Relaxed structures: Pt2Pd4B

One point defect at a time was put into Pt2Pd4B: B vacancy; Pd vacancy; Pt vacancy. The perfect cell has 28 atoms. Its lattice was held, and the atoms relaxed.

A neutral B vacancy in Pt2Pd4B (Fddd), 28-atom cell, relaxed in r2SCAN:
{"group": "C222", "cell": {"a": 8.027, "b": 17.175, "c": 5.738}, "sites": [["B", "2d", 0, 0, 0.5], ["B", "4k", 0.25, 0.25, 0.2502], ["Pd", "8l", 0.0001, 0.0841, 0.2397], ["Pd", "8l", 0.0001, 0.4186, 0.248], ["Pd", "8l", 0.2473, 0.3362, 0.9929], ["Pd", "8l", 0.2473, 0.3367, 0.5071], ["Pt", "4e", 0.2437, 0.5, 0], ["Pt", "4f", 0.243, 0.5, 0.5], ["Pt", "8l", 0.0042, 0.2501, 0.749]]}

A neutral B vacancy in Pt2Pd4B (Fddd), 28-atom cell, relaxed in PBEsol:
{"group": "C222", "cell": {"a": 7.96, "b": 17.055, "c": 5.694}, "sites": [["B", "2d", 0, 0, 0.5], ["B", "4k", 0.25, 0.25, 0.2506], ["Pd", "8l", 0.0003, 0.4183, 0.2476], ["Pd", "8l", 0.0004, 0.0843, 0.2398], ["Pd", "8l", 0.2473, 0.3366, 0.9932], ["Pd", "8l", 0.2477, 0.337, 0.5068], ["Pt", "4e", 0.2446, 0.5, 0], ["Pt", "4f", 0.2409, 0.5, 0.5], ["Pt", "8l", 0.0065, 0.2501, 0.7492]]}

A neutral Pd vacancy in Pt2Pd4B (Fddd), 28-atom cell, relaxed in r2SCAN:
27
Lattice="-5.7376 0 0 0 8.0272 0 0 4.0136 -8.5877" pbc="T T T"
Pt -0.037 6.029 -8.55
Pt -2.842 6.054 -8.569
Pt -2.846 10.002 -8.573
Pt -0.035 10.024 -8.558
B -0.002 8.026 -8.522
Pd -4.19 8.028 -7.156
Pd -4.369 4.001 -7.115
Pd -1.397 4.001 -7.114
Pd -2.9 6.043 -5.784
Pd -5.695 6.073 -5.788
Pd -0.057 9.945 -5.787
Pd -2.805 9.976 -5.779
B -4.306 2.028 -4.333
Pt -1.426 3.983 -4.314
Pt -4.307 4.055 -4.312
B -1.429 6.029 -4.32
Pt -4.297 7.999 -4.313
Pt -1.442 8.064 -4.282
Pd -2.83 2.029 -2.839
Pd -0.042 2.022 -2.838
Pd -5.699 6.018 -2.83
Pd -2.908 6.014 -2.833
Pd -4.363 8.035 -1.47
Pd -1.397 8.035 -1.452
Pd -4.252 4.015 -1.438
Pd -1.469 4.017 -1.415
B -2.9 0.002 -0.001

A neutral Pd vacancy in Pt2Pd4B (Fddd), 28-atom cell, relaxed in PBEsol:
27
Lattice="-5.6937 0 0 0 7.9596 0 0 3.9798 -8.5277" pbc="T T T"
Pt -2.814 6.024 -8.508
Pt -0.022 5.957 -8.499
Pt -2.819 9.898 -8.512
Pt -0.021 9.962 -8.506
B -0.035 7.959 -8.439
Pd -4.327 3.966 -7.058
Pd -1.383 3.969 -7.063
Pd -4.168 7.961 -7.099
Pd -5.655 6.021 -5.755
Pd -2.877 5.992 -5.75
Pd -0.055 9.86 -5.757
Pd -2.786 9.895 -5.746
B -4.275 2.011 -4.304
Pt -1.416 3.929 -4.287
Pt -4.273 4.04 -4.276
B -1.42 5.977 -4.289
Pt -4.264 7.915 -4.282
Pt -1.432 8.013 -4.256
Pd -2.813 2.011 -2.812
Pd -0.041 2.005 -2.814
Pd -5.657 5.967 -2.805
Pd -2.884 5.963 -2.805
Pd -4.322 7.968 -1.467
Pd -4.233 3.98 -1.423
Pd -1.457 3.984 -1.415
Pd -1.384 7.967 -1.448
B -2.872 0.003 0

A neutral Pt vacancy in Pt2Pd4B (Fddd), 28-atom cell, relaxed in r2SCAN:
27
Lattice="-5.7376 0 0 0 8.0272 0 0 4.0136 -8.5877" pbc="T T T"
B -5.727 8.032 -8.586
Pt -2.876 10.005 -8.581
Pt -5.736 10.072 -8.584
Pd -4.333 4.011 -7.089
Pd -1.385 4.022 -7.105
Pd -4.255 8.031 -7.109
Pd -1.474 8.039 -7.121
Pd -5.684 6.001 -5.749
Pd -2.924 5.996 -5.745
Pd -2.851 10.078 -5.717
Pd -0.014 10.07 -5.719
Pt -1.434 3.954 -4.294
B -1.434 5.974 -4.294
Pt -4.303 7.955 -4.294
Pt -1.434 8.042 -4.294
B -4.303 10.003 -4.294
Pd -2.855 2.043 -2.869
Pd -0.017 2.051 -2.871
Pd -5.683 5.996 -2.843
Pd -2.923 6.001 -2.839
Pd -4.273 4.011 -1.498
Pd -1.483 4.022 -1.483
Pd -4.351 8.031 -1.479
Pd -1.395 8.039 -1.466
B -2.879 0.005 -0.001
Pt -5.73 1.978 -0.007
Pt -2.87 2.044 -0.004

A neutral Pt vacancy in Pt2Pd4B (Fddd), 28-atom cell, relaxed in PBEsol:
27
Lattice="-5.6937 0 0 0 7.9596 0 0 3.9798 -8.5277" pbc="T T T"
B -2.859 3.981 -8.524
Pt -2.856 9.899 -8.522
Pt -5.691 10.002 -8.524
Pd -4.224 7.962 -7.054
Pd -1.458 7.962 -7.067
Pd -4.299 3.975 -7.027
Pd -1.377 3.989 -7.05
Pd -2.903 5.947 -5.706
Pd -5.638 5.953 -5.709
Pd -2.825 9.985 -5.689
Pd -0.018 9.978 -5.69
B -4.27 2.009 -4.264
Pt -1.423 3.905 -4.264
B -1.423 5.926 -4.264
Pt -4.27 7.901 -4.264
Pt -1.423 7.993 -4.264
Pd -2.829 2.018 -2.838
Pd -0.022 2.025 -2.839
Pd -5.637 5.947 -2.822
Pd -2.902 5.953 -2.819
Pd -4.242 3.975 -1.501
Pd -1.47 3.989 -1.478
Pd -4.316 7.962 -1.474
Pd -1.389 7.962 -1.461
Pt -5.685 1.939 -0.005
Pt -2.849 2.042 -0.004
B -5.681 3.981 -0.004
